Relaxed structures: Fm-3m BaO(100) on F-43m BeS(100)

8 cells of BaO(100) on 10 of BeS(100), with [010] along [02-1]; the film is strained by −1.4% and −1.4% in the plane and +1.2% along its normal. The learned potential PET-MAD placed the film on the substrate, for up to three pairs of terminations. DFT then relaxed up to 6 Å on each side of the interface, with the rest of the substrate held and the rest of the film rigid, and the same atoms of each slab alone.

The interface (56 Ba, 80 Be, 56 O and 80 S atoms), relaxed in r2SCAN+rVV10:
272
Lattice="-3.4399 10.3196 0 -10.3196 -3.4399 0 0 0 50.4" pbc="T T F"
Be -6.879 0.002 6.738
Be 0 0.002 6.738
Be -10.319 3.442 6.738
Be -3.439 3.442 6.738
Be -6.879 6.881 6.738
S -6.879 -1.857 6.904
S -10.322 -1.58 6.902
S -10.319 1.583 6.904
S -3.44 1.583 6.904
S -6.882 1.859 6.902
S -6.879 5.022 6.904
S -10.322 5.299 6.902
S -3.443 5.299 6.902
S -3.439 8.462 6.904
S -6.882 8.739 6.902
Be -8.601 -1.721 8.154
Be -8.599 1.717 8.156
Be -5.161 1.719 8.154
Be -1.719 1.717 8.156
Be -12.039 5.157 8.156
Be -8.601 5.159 8.154
Be -5.159 5.157 8.156
Be -1.721 5.159 8.154
Be -8.599 8.596 8.156
Be -5.161 8.598 8.154
S -8.594 -0.001 9.38
S -5.165 -0.002 9.379
S -1.714 -0.001 9.38
S -12.034 3.439 9.38
S -8.605 3.438 9.379
S -5.154 3.439 9.38
S -1.726 3.438 9.379
S -12.045 6.878 9.379
S -8.594 6.879 9.38
S -5.166 6.878 9.379
Be -10.319 0 10.589
Be -6.88 0 10.598
Be -3.439 0 10.589
Be 0 0 10.598
Be -10.32 3.44 10.598
Be -6.879 3.44 10.589
Be -3.44 3.44 10.598
Be -10.319 6.88 10.589
Be -6.88 6.88 10.598
Be -3.439 6.88 10.589
S -10.32 -1.72 11.793
S -6.88 -1.72 11.793
S -10.32 1.72 11.793
S -6.88 1.72 11.793
S -3.44 1.72 11.793
S -10.32 5.16 11.793
S -6.88 5.16 11.793
S -3.44 5.16 11.793
S -6.88 8.6 11.793
S -3.44 8.6 11.793
Be -8.6 -1.72 13.009
Be -5.16 -1.72 13.009
Be -8.6 1.72 13.009
Be -5.16 1.72 13.009
Be -1.72 1.72 13.009
Be -12.04 5.16 13.009
Be -8.6 5.16 13.009
Be -5.16 5.16 13.009
Be -1.72 5.16 13.009
Be -5.16 8.6 13.009
S -8.6 0 14.225
S -5.16 0 14.225
S -1.72 0 14.225
S -12.04 3.44 14.225
S -8.6 3.44 14.225
S -5.16 3.44 14.225
S -1.72 3.44 14.225
S -12.04 6.88 14.225
S -8.6 6.88 14.225
S -5.16 6.88 14.225
Be -10.32 0 15.441
Be -6.88 0 15.441
Be -3.44 0 15.441
Be 0 0 15.441
Be -10.32 3.44 15.441
Be -6.88 3.44 15.441
Be -3.44 3.44 15.441
Be -10.32 6.88 15.441
Be -6.88 6.88 15.441
Be -3.44 6.88 15.441
S -10.32 -1.72 16.657
S -6.88 -1.72 16.657
S -10.32 1.72 16.657
S -6.88 1.72 16.657
S -3.44 1.72 16.657
S -10.32 5.16 16.657
S -6.88 5.16 16.657
S -3.44 5.16 16.657
S -6.88 8.6 16.657
S -3.44 8.6 16.657
Be -8.6 -1.72 17.873
Be -5.16 -1.72 17.873
Be -8.6 1.72 17.873
Be -5.16 1.72 17.873
Be -1.72 1.72 17.873
Be -12.04 5.16 17.873
Be -8.6 5.16 17.873
Be -5.16 5.16 17.873
Be -1.72 5.16 17.873
Be -5.16 8.6 17.873
S -8.6 0 19.09
S -5.16 0 19.09
S -1.72 0 19.09
S -12.04 3.44 19.09
S -8.6 3.44 19.09
S -5.16 3.44 19.09
S -1.72 3.44 19.09
S -12.04 6.88 19.09
S -8.6 6.88 19.09
S -5.16 6.88 19.09
Be -10.33 0.025 20.298
Be -6.875 0.04 20.294
Be -3.437 -0.002 20.304
Be -10.318 3.435 20.292
Be -6.863 3.439 20.312
Be -3.44 3.439 20.32
Be -10.316 6.854 20.274
Be -6.873 6.87 20.308
Be -3.453 6.888 20.312
Be -3.452 10.286 20.299
S -6.891 -1.766 21.51
S -6.842 1.724 21.507
S -3.442 1.706 21.491
S -6.84 5.149 21.493
S -3.425 5.175 21.491
S -6.889 8.598 21.467
S -3.486 8.606 21.512
S -10.365 -1.682 21.561
S -10.3 1.743 21.625
S -10.321 5.159 21.599
Be -5.098 -1.688 22.734
Be -5.109 5.135 22.749
Be -8.614 -1.715 22.765
Be -5.119 1.701 22.761
Be -12.208 5.114 22.837
Be -8.424 5.131 22.83
Be -5.23 8.572 22.761
Be -1.875 1.665 22.857
Be -8.397 1.803 22.876
Be -1.871 5.229 22.875
Be -10.303 0.078 23.091
Be -10.342 6.782 23.097
S -5.265 -0.022 23.94
S -4.923 3.41 23.912
S -5.305 6.842 23.923
S -8.579 6.913 23.927
S -1.823 -0.075 23.999
S -8.539 -0.002 23.951
S -1.713 3.445 23.989
S -12.101 6.894 23.964
S -12.198 3.485 24.101
S -8.392 3.498 24.084
Be -3.612 -0.54 25.011
Be -6.5 3.784 25.062
Be -3.745 7.303 25.116
O -3.768 -0.929 26.439
Ba -6.806 -1.849 26.483
O -6.284 4.051 26.509
O -3.85 7.565 26.568
Ba -3.009 4.766 26.742
Ba -6.842 6.676 26.795
Ba -10.07 -0.223 26.873
Ba -4.98 1.561 26.907
Ba -11.583 5.045 26.875
Ba -1.245 -0.061 27.056
Ba -8.631 3.055 27.179
O -9.094 -2.684 27.26
O -7.444 0.666 27.251
O -11.089 2.232 27.296
O -2.36 2.321 27.264
O -9.243 6.024 27.252
O -6.573 6.717 29.535
O -4.925 1.547 29.613
Ba -4.062 -1.049 29.728
O -1.483 -0.274 29.744
O -11.81 4.949 29.664
O -3.321 4.949 29.683
Ba -4.016 7.524 29.655
Ba -9.119 -2.746 29.801
O -10.088 -0.204 29.752
Ba -7.503 0.595 29.794
Ba -11.015 2.344 29.837
Ba -2.326 2.389 29.793
O -8.351 3.269 29.801
Ba -5.814 4.104 29.764
Ba -9.232 5.884 29.78
O -6.523 -1.873 29.927
O -9.216 -2.778 32.565
Ba -6.636 -1.918 32.565
O -4.056 -1.058 32.565
Ba -10.076 -0.198 32.565
Ba -1.476 -0.198 32.565
O -7.496 0.662 32.565
Ba -4.916 1.522 32.565
O -10.936 2.382 32.565
O -2.336 2.382 32.565
Ba -8.356 3.242 32.565
O -5.776 4.102 32.565
Ba -11.796 4.962 32.565
Ba -3.196 4.962 32.565
O -9.216 5.822 32.565
Ba -6.636 6.682 32.565
O -4.056 7.542 32.565
Ba -9.216 -2.778 35.356
O -6.636 -1.918 35.356
Ba -4.056 -1.058 35.356
O -10.076 -0.198 35.356
O -1.476 -0.198 35.356
Ba -7.496 0.662 35.356
O -4.916 1.522 35.356
Ba -10.936 2.382 35.356
Ba -2.336 2.382 35.356
O -8.356 3.242 35.356
Ba -5.776 4.102 35.356
O -11.796 4.962 35.356
O -3.196 4.962 35.356
Ba -9.216 5.822 35.356
O -6.636 6.682 35.356
Ba -4.056 7.542 35.356
O -9.216 -2.778 38.148
Ba -6.636 -1.918 38.148
O -4.056 -1.058 38.148
Ba -10.076 -0.198 38.148
Ba -1.476 -0.198 38.148
O -7.496 0.662 38.148
Ba -4.916 1.522 38.148
O -10.936 2.382 38.148
O -2.336 2.382 38.148
Ba -8.356 3.242 38.148
O -5.776 4.102 38.148
Ba -11.796 4.962 38.148
Ba -3.196 4.962 38.148
O -9.216 5.822 38.148
Ba -6.636 6.682 38.148
O -4.056 7.542 38.148
Ba -9.214 -2.775 40.953
O -6.641 -1.917 41.014
Ba -4.054 -1.055 40.953
O -10.081 -0.197 41.014
O -1.481 -0.198 41.014
Ba -7.494 0.665 40.953
O -4.921 1.522 41.014
Ba -10.934 2.385 40.953
Ba -2.334 2.385 40.953
O -8.361 3.242 41.014
Ba -5.774 4.105 40.953
O -11.8 4.962 41.014
O -3.201 4.962 41.014
Ba -9.214 5.825 40.953
O -6.641 6.682 41.014
Ba -4.054 7.545 40.953
O -9.214 -2.788 43.565
O -4.054 -1.068 43.565
O -7.494 0.652 43.565
O -10.934 2.372 43.565
O -2.334 2.372 43.565
O -5.774 4.092 43.565
O -9.214 5.811 43.565
O -4.054 7.532 43.565
Ba -6.636 -1.919 43.72
Ba -10.076 -0.199 43.72
Ba -1.476 -0.199 43.72
Ba -4.916 1.521 43.72
Ba -8.356 3.241 43.72
Ba -11.796 4.961 43.72
Ba -3.196 4.961 43.72
Ba -6.636 6.681 43.72

The strained slab of Fm-3m BaO(100) alone (56 Ba and 56 O atoms), relaxed in r2SCAN+rVV10:
112
Lattice="-3.4399 10.3196 0 -10.3196 -3.4399 0 0 0 30.24" pbc="T T F"
Ba -6.636 -1.908 6.768
Ba -10.078 -0.192 6.769
Ba -1.477 -0.193 6.768
Ba -4.915 1.531 6.769
Ba -8.357 3.246 6.769
Ba -11.795 4.971 6.769
Ba -3.196 4.972 6.769
Ba -6.638 6.686 6.768
O -9.214 -2.776 6.917
O -4.054 -1.055 6.917
O -7.495 0.665 6.917
O -10.934 2.384 6.918
O -2.335 2.383 6.917
O -5.775 4.105 6.917
O -9.213 5.826 6.917
O -4.053 7.544 6.917
O -6.636 -1.911 9.439
O -10.076 -0.191 9.441
O -1.476 -0.192 9.442
O -4.916 1.529 9.441
O -8.357 3.248 9.44
O -11.796 4.969 9.441
O -3.196 4.969 9.441
O -6.636 6.688 9.442
Ba -9.216 -2.771 9.529
Ba -4.056 -1.051 9.529
Ba -7.496 0.669 9.53
Ba -10.936 2.39 9.531
Ba -2.336 2.389 9.53
Ba -5.776 4.109 9.53
Ba -9.216 5.83 9.529
Ba -4.057 7.549 9.53
O -9.215 -2.77 12.333
Ba -6.635 -1.91 12.333
O -4.055 -1.05 12.333
Ba -10.075 -0.19 12.333
Ba -1.475 -0.19 12.333
O -7.495 0.67 12.333
Ba -4.915 1.53 12.333
O -10.935 2.39 12.333
O -2.335 2.389 12.333
Ba -8.355 3.25 12.333
O -5.775 4.109 12.333
Ba -11.795 4.97 12.333
Ba -3.195 4.97 12.333
O -9.215 5.829 12.333
Ba -6.635 6.689 12.333
O -4.055 7.549 12.333
Ba -9.215 -2.77 15.125
O -6.635 -1.91 15.125
Ba -4.055 -1.05 15.125
O -10.075 -0.19 15.125
O -1.475 -0.19 15.125
Ba -7.495 0.67 15.125
O -4.915 1.53 15.125
Ba -10.935 2.39 15.125
Ba -2.335 2.389 15.125
O -8.355 3.25 15.125
Ba -5.775 4.109 15.125
O -11.795 4.97 15.125
O -3.195 4.97 15.125
Ba -9.215 5.829 15.125
O -6.635 6.689 15.125
Ba -4.055 7.549 15.125
O -9.215 -2.77 17.917
Ba -6.635 -1.91 17.917
O -4.055 -1.05 17.917
Ba -10.075 -0.19 17.917
Ba -1.475 -0.19 17.917
O -7.495 0.67 17.917
Ba -4.915 1.53 17.917
O -10.935 2.39 17.917
O -2.335 2.389 17.917
Ba -8.355 3.25 17.917
O -5.775 4.109 17.917
Ba -11.795 4.97 17.917
Ba -3.195 4.97 17.917
O -9.215 5.829 17.917
Ba -6.635 6.689 17.917
O -4.055 7.549 17.917
Ba -9.213 -2.767 20.722
Ba -4.053 -1.047 20.722
Ba -7.493 0.673 20.722
Ba -10.933 2.393 20.722
Ba -2.333 2.393 20.722
Ba -5.773 4.113 20.722
Ba -9.213 5.833 20.722
Ba -4.053 7.553 20.722
O -6.64 -1.91 20.783
O -10.08 -0.19 20.783
O -1.48 -0.19 20.783
O -4.92 1.53 20.783
O -8.36 3.25 20.783
O -11.8 4.97 20.783
O -3.2 4.97 20.783
O -6.64 6.69 20.783
O -9.213 -2.78 23.333
O -4.053 -1.06 23.333
O -7.493 0.66 23.333
O -10.933 2.379 23.333
O -2.333 2.379 23.333
O -5.773 4.099 23.333
O -9.213 5.819 23.333
O -4.053 7.539 23.333
Ba -6.635 -1.911 23.488
Ba -10.075 -0.191 23.488
Ba -1.475 -0.191 23.488
Ba -4.915 1.529 23.488
Ba -8.355 3.249 23.488
Ba -11.795 4.969 23.488
Ba -3.195 4.969 23.488
Ba -6.635 6.689 23.488

The interface (56 Ba, 80 Be, 56 O and 80 S atoms), relaxed in r2SCAN+rVV10:
272
Lattice="-3.4399 10.3196 0 -10.3196 -3.4399 0 0 0 53.76" pbc="T T F"
S -6.883 -1.716 7.108
S -10.322 1.724 7.108
S -3.443 1.724 7.108
S -6.883 5.164 7.108
S -3.443 8.604 7.108
Be -8.174 -1.722 8.532
Be -5.594 -1.722 8.533
Be -11.614 1.718 8.532
Be -9.034 1.718 8.533
Be -4.734 1.718 8.532
Be -2.154 1.718 8.533
Be -12.473 5.158 8.533
Be -8.174 5.158 8.532
Be -5.594 5.158 8.533
Be -4.734 8.598 8.532
S -8.6 -0.002 9.624
S -5.164 -0.002 9.626
S -1.72 -0.002 9.624
S -12.04 3.438 9.624
S -8.604 3.438 9.626
S -5.16 3.438 9.624
S -1.725 3.438 9.626
S -12.044 6.878 9.626
S -8.6 6.878 9.624
S -5.164 6.878 9.626
Be -10.322 -0.024 10.847
Be -3.442 -0.024 10.847
Be -6.882 3.416 10.847
Be -10.322 6.855 10.847
Be -3.442 6.855 10.847
Be -10.322 -3.418 10.851
Be -6.882 0.022 10.851
Be -10.322 3.462 10.851
Be -3.442 3.462 10.851
Be -6.882 6.901 10.851
S -6.879 -1.723 12.044
S -10.319 1.717 12.044
S -3.44 1.717 12.044
S -6.879 5.157 12.044
S -3.44 8.597 12.044
S -10.319 -1.719 12.067
S -6.88 1.721 12.067
S -10.319 5.161 12.067
S -3.44 5.16 12.067
S -6.88 8.6 12.067
Be -8.6 -1.72 13.264
Be -5.16 -1.72 13.264
Be -8.6 1.72 13.264
Be -5.16 1.72 13.264
Be -1.72 1.72 13.264
Be -12.04 5.16 13.264
Be -8.6 5.16 13.264
Be -5.16 5.16 13.264
Be -1.72 5.16 13.264
Be -5.16 8.6 13.264
S -8.6 0 14.48
S -5.16 0 14.48
S -1.72 0 14.48
S -12.04 3.44 14.48
S -8.6 3.44 14.48
S -5.16 3.44 14.48
S -1.72 3.44 14.48
S -12.04 6.88 14.48
S -8.6 6.88 14.48
S -5.16 6.88 14.48
Be -10.32 0 15.696
Be -6.88 0 15.696
Be -3.44 0 15.696
Be 0 0 15.696
Be -10.32 3.44 15.696
Be -6.88 3.44 15.696
Be -3.44 3.44 15.696
Be -10.32 6.88 15.696
Be -6.88 6.88 15.696
Be -3.44 6.88 15.696
S -10.32 -1.72 16.912
S -6.88 -1.72 16.912
S -10.32 1.72 16.912
S -6.88 1.72 16.912
S -3.44 1.72 16.912
S -10.32 5.16 16.912
S -6.88 5.16 16.912
S -3.44 5.16 16.912
S -6.88 8.6 16.912
S -3.44 8.6 16.912
Be -8.6 -1.72 18.129
Be -5.16 -1.72 18.129
Be -8.6 1.72 18.129
Be -5.16 1.72 18.129
Be -1.72 1.72 18.129
Be -12.04 5.16 18.129
Be -8.6 5.16 18.129
Be -5.16 5.16 18.129
Be -1.72 5.16 18.129
Be -5.16 8.6 18.129
S -8.6 0 19.345
S -5.16 0 19.345
S -1.72 0 19.345
S -12.04 3.44 19.345
S -8.6 3.44 19.345
S -5.16 3.44 19.345
S -1.72 3.44 19.345
S -12.04 6.88 19.345
S -8.6 6.88 19.345
S -5.16 6.88 19.345
Be -10.32 0 20.561
Be -6.88 0 20.561
Be -3.44 0 20.561
Be 0 0 20.561
Be -10.32 3.44 20.561
Be -6.88 3.44 20.561
Be -3.44 3.44 20.561
Be -10.32 6.88 20.561
Be -6.88 6.88 20.561
Be -3.44 6.88 20.561
S -10.319 -1.72 21.788
S -6.881 -1.72 21.766
S -10.32 1.721 21.768
S -6.877 1.721 21.784
S -3.439 1.72 21.767
S -10.318 5.157 21.786
S -6.88 5.16 21.768
S -3.442 5.163 21.787
S -6.883 8.599 21.784
S -3.441 8.599 21.768
Be -8.578 -1.721 22.991
Be -5.182 -1.72 22.991
Be -12.022 1.726 22.99
Be -8.615 1.723 22.986
Be -5.139 1.721 22.99
Be -1.742 1.722 22.991
Be -12.058 5.155 22.989
Be -8.579 5.157 22.993
Be -5.182 5.163 22.995
Be -5.145 8.598 22.987
S -8.593 0.005 24.215
S -5.161 0.001 24.219
S -1.728 -0.004 24.218
S -12.04 3.441 24.231
S -8.59 3.434 24.225
S -5.156 3.441 24.22
S -1.725 3.448 24.216
S -12.035 6.871 24.216
S -8.605 6.878 24.217
S -5.171 6.887 24.226
Be -10.319 -3.024 25.285
Be -10.319 -0.415 25.284
Be -3.444 -0.432 25.319
Be -6.879 0.435 25.317
Be -6.866 2.994 25.316
Be -10.309 3.879 25.309
Be -3.44 3.891 25.311
Be -10.319 6.428 25.312
Be -3.451 6.444 25.308
Be -6.897 7.325 25.314
S -10.31 -1.718 26.71
S -6.829 1.718 26.781
S -10.268 5.145 26.778
S -3.487 5.176 26.774
S -6.95 8.602 26.777
Ba -5.236 0.011 29.781
Ba -8.67 1.72 29.829
Ba -12.117 3.45 29.791
Ba -3.515 3.461 29.839
Ba -6.965 5.176 29.847
Ba -10.414 6.89 29.837
Ba -5.241 8.621 29.836
Ba -10.405 -1.705 29.929
O -7.789 -0.854 30.083
O -11.241 0.891 30.084
O -2.687 0.881 30.08
O -6.082 2.605 30.101
O -9.533 4.289 30.102
O -12.993 6.011 30.081
O -4.386 6.052 30.101
O -7.839 7.739 30.101
O -5.24 0.014 32.639
O -8.673 1.725 32.628
O -12.12 3.453 32.63
O -3.513 3.46 32.62
O -6.962 5.174 32.598
O -10.409 6.886 32.62
O -5.247 8.621 32.63
O -10.401 -1.708 32.656
Ba -7.803 -0.843 32.663
Ba -11.261 0.89 32.664
Ba -2.679 0.87 32.663
Ba -6.097 2.591 32.655
Ba -9.542 4.308 32.655
Ba -12.979 6.017 32.664
Ba -4.38 6.038 32.656
Ba -7.826 7.756 32.655
Ba -10.4 -1.707 35.476
O -7.82 -0.847 35.476
Ba -5.24 0.013 35.476
O -11.26 0.873 35.476
O -2.661 0.873 35.476
Ba -8.68 1.733 35.476
O -6.1 2.593 35.476
Ba -12.12 3.453 35.476
Ba -3.52 3.453 35.476
O -9.54 4.313 35.476
Ba -6.96 5.173 35.476
O -12.98 6.033 35.476
O -4.38 6.033 35.476
Ba -10.4 6.893 35.476
O -7.82 7.753 35.476
Ba -5.24 8.613 35.476
O -10.4 -1.707 38.268
Ba -7.82 -0.847 38.268
O -5.24 0.013 38.268
Ba -11.26 0.873 38.268
Ba -2.661 0.873 38.268
O -8.68 1.733 38.268
Ba -6.1 2.593 38.268
O -12.12 3.453 38.268
O -3.52 3.453 38.268
Ba -9.54 4.313 38.268
O -6.96 5.173 38.268
Ba -12.98 6.033 38.268
Ba -4.38 6.033 38.268
O -10.4 6.893 38.268
Ba -7.82 7.753 38.268
O -5.24 8.613 38.268
Ba -10.4 -1.707 41.06
O -7.82 -0.847 41.06
Ba -5.24 0.013 41.06
O -11.26 0.873 41.06
O -2.661 0.873 41.06
Ba -8.68 1.733 41.06
O -6.1 2.593 41.06
Ba -12.12 3.453 41.06
Ba -3.52 3.453 41.06
O -9.54 4.313 41.06
Ba -6.96 5.173 41.06
O -12.98 6.033 41.06
O -4.38 6.033 41.06
Ba -10.4 6.893 41.06
O -7.82 7.753 41.06
Ba -5.24 8.613 41.06
O -10.405 -1.706 43.926
Ba -7.819 -0.843 43.865
O -5.245 0.014 43.926
Ba -11.258 0.877 43.865
Ba -2.659 0.877 43.865
O -8.685 1.734 43.926
Ba -6.099 2.597 43.865
O -12.125 3.454 43.926
O -3.525 3.454 43.926
Ba -9.538 4.317 43.865
O -6.965 5.174 43.926
Ba -12.978 6.037 43.865
Ba -4.379 6.037 43.865
O -10.405 6.894 43.926
Ba -7.819 7.757 43.865
O -5.245 8.614 43.926
O -7.818 -0.857 46.476
O -11.258 0.863 46.476
O -2.659 0.863 46.476
O -6.098 2.583 46.476
O -9.538 4.303 46.476
O -12.978 6.023 46.476
O -4.378 6.023 46.476
O -7.818 7.743 46.476
Ba -10.4 -1.707 46.632
Ba -5.24 0.013 46.632
Ba -8.68 1.733 46.632
Ba -12.12 3.453 46.632
Ba -3.52 3.453 46.632
Ba -6.96 5.172 46.632
Ba -10.4 6.892 46.632
Ba -5.24 8.612 46.632
